Relaxed surfaces of GeMg4P4 (P-43m)

Miller indices refer to the conventional cell with roughly a = 5.8 Å. A slab's termination, or an adsorbate's site, needn't be the most stable one. Unless it was free, the lattice is the bulk crystal's, which may come from another functional.

A (210) slab (8 Ge, 32 Mg and 32 P atoms), relaxed in r2SCAN with the first 28 atoms held:
72
Lattice="11.6262 0 0 0 12.9985 0 0 0 24.7188" pbc="T T F"
P 1.414 3.232 10.462
P 7.228 3.232 10.462
Mg 2.907 5.199 11.06
Mg 8.72 5.199 11.06
Mg 0 11.699 11.06
Mg 2.907 11.699 11.06
Mg 5.813 11.699 11.06
Mg 8.72 11.699 11.06
P 4.399 0.702 11.727
P 10.212 0.702 11.727
P 1.414 7.167 11.657
P 7.228 7.167 11.657
Ge 0 2.6 12.359
Ge 5.813 2.6 12.359
Mg 2.907 9.099 12.359
Mg 8.72 9.099 12.359
P 4.399 4.497 12.992
P 10.212 4.497 12.992
P 1.414 11.031 13.061
P 7.228 11.031 13.061
Mg 2.907 0 13.659
Mg 8.72 0 13.659
Mg 0 6.499 13.659
Mg 2.907 6.499 13.659
Mg 5.813 6.499 13.659
Mg 8.72 6.499 13.659
P 1.414 1.967 14.257
P 7.228 1.967 14.257
P 10.224 1.933 7.618
P 3.277 3.059 7.606
Mg 2.622 5.522 7.657
P 1.368 7.938 7.899
Mg 1.09 1.872 7.966
P 8.388 7.149 7.987
Ge 10.648 12.681 7.953
Mg 2.361 10.271 8.424
Mg 8.514 9.789 8.639
Mg 5.425 3.655 8.778
P 4.693 6.029 9.032
P 7.449 12.034 9.037
P 1.445 12.507 9.006
P 10.005 6.206 9.111
Mg 10.922 3.823 9.163
Ge 6.636 7.058 9.509
Mg 8.603 1.289 9.638
Mg 3.121 7.803 9.69
Mg 3.122 1.533 9.769
Ge 11.603 7.813 9.786
P 4.221 9.88 10.231
P 10.307 9.68 10.366
P 4.494 8.518 14.352
P 10.034 8.318 14.488
Mg 8.935 3.666 14.95
Ge 5.79 10.385 14.933
Mg 8.934 10.395 15.028
Mg 2.79 3.911 15.081
Ge 0.823 11.14 15.209
Mg 5.109 1.377 15.555
P 4.192 11.992 15.608
P 7.258 5.691 15.713
P 1.636 6.164 15.682
P 10.506 12.169 15.687
Mg 11.238 1.544 15.941
Mg 2.701 8.409 16.08
Mg 8.174 7.927 16.294
P 2.575 11.049 16.732
Mg 6.903 3.327 16.753
Ge 4.835 5.517 16.766
P 7.181 10.26 16.82
P 9.09 2.14 17.113
P 4.411 3.266 17.101
Mg 8.436 12.676 17.062

A (210) slab (4 Ge, 16 Mg and 16 P atoms), relaxed in r2SCAN with the first 14 atoms held:
36
Lattice="5.8131 0 0 0 12.9985 0 0 0 24.0863" pbc="T T F"
Mg 2.907 0 10.427
Mg 0 6.499 10.427
Mg 2.907 6.499 10.427
P 1.414 1.967 11.025
P 4.399 8.501 11.094
Mg 2.907 3.9 11.727
Ge 0 10.399 11.727
P 1.414 5.832 12.429
P 4.399 12.296 12.359
Mg 0 1.3 13.027
Mg 2.907 1.3 13.027
Mg 2.907 7.799 13.027
P 1.414 9.766 13.624
P 4.399 3.302 13.694
P 4.08 10.149 7.064
P 2.274 2.241 7.518
Mg 2.615 4.734 7.997
Mg 5.17 12.043 8.062
Mg 0.045 9.009 8.273
P 4.001 1.333 8.438
P 1.589 7.027 8.474
Mg 2.937 9.29 9.066
Ge 0.098 2.694 9.182
P 4.437 4.57 9.755
P 1.155 11.042 9.803
Mg 2.9 11.603 14.323
Ge 0.038 5.197 14.379
Mg 2.875 5.275 14.591
P 4.415 7.128 15.009
P 1.394 0.502 15.053
Mg 5.501 9.334 15.182
Mg 2.411 2.64 15.739
Mg 2.758 8.916 15.86
Ge 4.965 0.121 15.974
P 1.173 4.754 16.281
P 4.198 10.934 16.481

A (211) slab (5 Ge, 20 Mg and 20 P atoms), relaxed in r2SCAN with the first 13 atoms held:
45
Lattice="8.221 0 0 0 10.0686 0 0 0 26.2177" pbc="T T F"
Mg 2.055 3.356 11.906
Mg 6.166 3.356 11.906
P 2 5.896 11.938
P 6.221 5.896 11.938
P 4.11 9.252 13.03
Mg 0 1.678 13.093
Ge 0 6.712 13.093
Mg 4.11 6.712 13.093
P 0 9.162 13.093
Mg 2.055 0 14.28
Mg 6.166 0 14.28
P 2.11 2.54 14.311
P 6.111 2.54 14.311
P 6.782 2.681 7.123
Mg 4.593 3.565 8.018
P 0.141 6.072 8.086
Mg 8.195 8.606 8.173
P 4.101 5.87 8.381
Ge 7.796 3.99 8.58
Mg 6.347 1.474 9.23
P 2.184 9.34 9.276
Mg 6.213 6.651 9.473
Mg 2.097 6.818 9.549
P 6.192 9.166 9.672
P 4.156 2.364 10.435
P 0.021 2.556 10.63
Ge 4.014 9.975 10.638
Mg 4.087 5.048 10.661
Mg 0.244 9.936 10.756
P 0.008 6.179 15.197
Ge 4.113 3.343 15.391
Mg 8.217 3.763 15.397
Mg 4.092 8.175 15.43
P 4.112 5.688 15.699
Mg 1.844 6.283 16.774
Mg 6.381 6.288 16.759
P 6.111 8.954 16.827
P 2.103 8.951 16.855
Ge 8.216 9.756 17.466
Mg 4.11 0.273 17.64
P 4.105 2.743 17.673
P 8.218 4.701 17.934
Mg 1.635 2.853 18.217
Mg 6.574 2.858 18.211
P 8.21 1.14 19.088

A (221) slab (12 Ge, 48 Mg and 48 P atoms), relaxed in r2SCAN with the first 42 atoms held:
108
Lattice="12.9985 0 0 -5.1994 15.5982 0 0 0 25.9462" pbc="T T F"
Mg 6.499 0 11.035
Mg -1.3 3.9 11.035
Mg 5.199 3.9 11.035
Mg 3.9 7.799 11.035
Mg -3.9 11.699 11.035
Mg 2.6 11.699 11.035
P 0.702 2.343 11.533
P -0.633 6.346 11.533
P -1.898 10.142 11.533
P -3.232 14.145 11.533
Ge 2.6 0.867 12.004
Mg 1.3 4.766 12.004
Ge 0 8.666 12.004
Mg -1.3 12.565 12.004
P 8.432 7.143 12.424
P 5.832 14.942 12.424
P 9.697 3.232 12.528
P 7.097 11.031 12.528
Mg 11.699 1.733 12.973
Mg 3.9 5.633 12.973
Mg 10.399 5.633 12.973
Mg 9.099 9.532 12.973
Mg 1.3 13.432 12.973
Mg 7.799 13.432 12.973
P 7.167 0.28 13.47
P 5.901 4.076 13.47
P 4.567 8.079 13.47
P 3.302 11.875 13.47
Ge 7.799 2.6 13.942
Mg 6.499 6.499 13.942
Ge 5.199 10.399 13.942
Mg 3.9 14.298 13.942
P 3.232 1.077 14.362
P 0.633 8.877 14.362
P 1.898 4.965 14.465
P -0.702 12.764 14.465
Mg 3.9 3.466 14.911
Mg 2.6 7.366 14.911
Mg 9.099 7.366 14.911
Mg 1.3 11.265 14.911
Mg 0 15.165 14.911
Mg 6.499 15.165 14.911
Mg -2.178 7.936 6.734
Mg 0.331 0.112 6.754
P 1.319 2.513 7.114
P 0.012 6.591 7.125
P -1.247 10.325 7.1
P -2.652 14.378 7.093
Ge -0.036 4.312 7.597
Ge -2.624 12.131 7.601
Mg 3.044 0.979 8.405
Mg 0.414 8.839 8.451
P 11.056 3.708 8.648
P 9.273 7.431 8.568
P 8.481 11.47 8.646
P 6.622 15.202 8.586
Mg 6.418 2.013 8.865
Mg 4.989 5.998 8.913
Mg 3.768 10.025 8.908
Mg -0.252 1.794 9.244
Mg -1.667 6.23 9.218
Mg -2.79 9.618 9.218
Mg -4.322 14.01 9.242
P 7.011 4.581 9.345
P 5.741 8.353 9.32
P 8.372 0.612 9.409
P 4.481 12.318 9.424
Ge 4.878 14.638 9.987
Mg 8.934 2.941 10.142
Ge 7.686 6.86 10.101
Mg 6.336 10.792 10.132
P 4.439 1.5 10.363
P 1.818 9.256 10.455
P 3.266 5.428 10.592
P 0.683 13.219 10.669
P -3.161 9.772 15.401
P -4.451 13.701 15.426
P 12.291 1.963 15.499
P 10.994 5.784 15.473
Ge -2.601 12.13 15.833
Mg 1.412 0.534 15.91
Ge -0.077 4.307 15.856
Mg -1.242 8.192 16.001
P 5.832 10.596 16.201
P 8.07 2.695 16.251
Mg 10.103 1.435 16.62
Mg 8.944 4.915 16.632
P 7.283 6.854 16.617
Mg 7.815 9.335 16.709
Mg 6.648 12.805 16.69
P 4.74 14.482 16.658
Mg 1.361 9.126 16.856
Ge 5.109 6.229 17.09
Ge 2.618 13.685 17.098
Mg 5.842 1.939 17.211
P 3.316 1.115 17.434
P 4.623 4.131 17.48
P 0.95 15.055 17.486
P 3.317 7.589 17.553
Mg 3.985 10.011 17.59
P 1.982 11.522 17.564
Mg 2.315 3.297 17.932
Mg -1.418 14.346 17.912
P 0.096 4.285 18.135
P -2.601 12.213 18.132
Mg 1.041 6.541 18.339
Mg -0.485 10.971 18.332
P -0.415 8.515 18.373

A (310) slab (6 Ge, 24 Mg and 24 P atoms), relaxed in r2SCAN with the first 18 atoms held:
54
Lattice="5.8131 0 0 0 18.3827 0 0 0 24.5042" pbc="T T F"
P 4.399 3.627 10.837
Mg 2.907 8.272 10.861
P 4.399 12.917 10.886
Mg 2.907 17.464 10.861
P 1.414 0.944 11.731
Mg 0 5.515 11.78
Mg 2.907 5.515 11.78
P 1.414 10.086 11.829
Ge 0 14.706 11.78
Mg 2.907 2.757 12.699
P 4.399 7.402 12.724
Mg 2.907 11.949 12.699
P 4.399 16.495 12.675
Mg 0 0 13.619
Mg 2.907 0 13.619
Ge 0 9.191 13.619
P 1.414 13.812 13.569
P 1.414 4.571 13.668
P 3.879 15.286 6.908
Mg 3.124 17.505 7.06
P 4.988 5.429 7.283
Mg 2.765 9.841 7.338
P 0.517 3.805 7.517
P 1.619 11.807 8.014
Mg 2.813 4.819 8.546
Mg 5.374 16.272 8.577
P 4.256 0.409 8.829
Mg 2.839 13.966 8.757
P 4.472 9.088 8.923
Ge 5.261 6.896 9.038
Ge 5.68 2.281 9.302
Mg 2.573 1.943 9.83
P 1.539 6.46 9.944
Mg 0.102 11.089 9.861
Mg 3.001 11.108 9.924
P 1.351 15.542 10.102
P 4.278 1.839 14.611
Mg 5.755 6.367 14.561
P 4.51 10.81 14.576
Mg 3.083 15.53 14.568
Mg 2.905 6.133 14.982
P 5.719 14.349 15.231
Mg 0.922 11.912 15.335
Ge 0.163 3.198 15.432
P 1.328 8.098 15.623
P 1.709 17.631 15.672
Mg 2.418 2.044 16.266
Mg 2.988 9.828 16.318
Ge 5.736 16.364 16.341
P 4.789 5.055 16.501
Mg 4.149 12.714 16.487
P 2.855 4.456 17.308
Mg 1.058 6.193 17.371
P 2.145 11.812 17.451
